Relaxed crystal structures

BaGdO2F (Imma), relaxed in r2SCAN:
{"group": "Imma", "cell": {"a": 6.237, "b": 8.956, "c": 6.272}, "sites": [["Ba", "4e", 0, 0.25, 0.4644], ["Gd", "4a", 0, 0, 0], ["O", "8g", 0.25, 0.0602, 0.25], ["F", "4e", 0, 0.25, 0.8973]]}

Gd(CN2)F (Pnma), relaxed in r2SCAN:
{"group": "Pnma", "cell": {"a": 6.339, "b": 10.115, "c": 4.374}, "sites": [["Gd", "4c", 0.852, 0.25, 0.4228], ["C", "4a", 0, 0, 0], ["F", "4c", 0.2049, 0.25, 0.5985], ["N", "8d", 0.0655, 0.097, 0.1364]]}

GdAsO3 (Pnma), relaxed in r2SCAN:
{"group": "Pnma", "cell": {"a": 6.526, "b": 8.355, "c": 5.271}, "sites": [["As", "4c", 0.9805, 0.25, 0.4751], ["Gd", "4a", 0, 0, 0], ["O", "4c", 0.4411, 0.25, 0.6899], ["O", "8d", 0.1771, 0.5848, 0.6233]]}

GdHfO2N (Pnma), relaxed in r2SCAN:
{"group": "Pnma", "cell": {"a": 5.716, "b": 8.218, "c": 5.578}, "sites": [["Gd", "4c", 0.0454, 0.25, 0.5133], ["Hf", "4a", 0, 0, 0], ["N", "4c", 0.4567, 0.25, 0.5925], ["O", "8d", 0.1779, 0.544, 0.6753]]}

KGdOF2 (Pnma), relaxed in r2SCAN:
{"group": "Pnma", "cell": {"a": 6.235, "b": 8.754, "c": 6.296}, "sites": [["K", "4c", 0.0133, 0.25, 0.5186], ["Gd", "4a", 0, 0, 0], ["O", "4c", 0.488, 0.25, 0.5327], ["F", "8d", 0.1791, 0.5148, 0.6804]]}

LiGdH2O (Pnma), relaxed in r2SCAN:
{"group": "Pnma", "cell": {"a": 6.01, "b": 7.621, "c": 4.487}, "sites": [["Gd", "4c", 0.1121, 0.25, 0.4722], ["Li", "4a", 0, 0, 0], ["O", "4c", 0.475, 0.25, 0.5613], ["H", "8d", 0.1728, 0.5436, 0.6404]]}

LiLaH2O (Pnma), relaxed in r2SCAN:
{"group": "Pnma", "cell": {"a": 5.073, "b": 8.063, "c": 5.139}, "sites": [["La", "4c", 0.0127, 0.25, 0.5003], ["Li", "4a", 0, 0, 0], ["O", "4c", 0.5006, 0.25, 0.538], ["H", "8d", 0.2247, 0.5198, 0.7255]]}

GdAlO3 (Pnma), relaxed in r2SCAN:
{"group": "Pnma", "cell": {"a": 6.324, "b": 10.576, "c": 3.844}, "sites": [["Al", "4c", 0.3075, 0.25, 0.0843], ["Gd", "4a", 0, 0, 0], ["O", "4c", 0.0196, 0.25, 0.103], ["O", "8d", 0.334, 0.0898, 0.97]]}

SrGdO2F (Pnma), relaxed in r2SCAN:
{"group": "Pnma", "cell": {"a": 6.138, "b": 8.847, "c": 6.036}, "sites": [["Sr", "4c", 0.0357, 0.25, 0.4509], ["Gd", "4a", 0, 0, 0], ["F", "4c", 0.4503, 0.25, 0.6369], ["O", "8d", 0.2243, 0.5737, 0.7233]]}
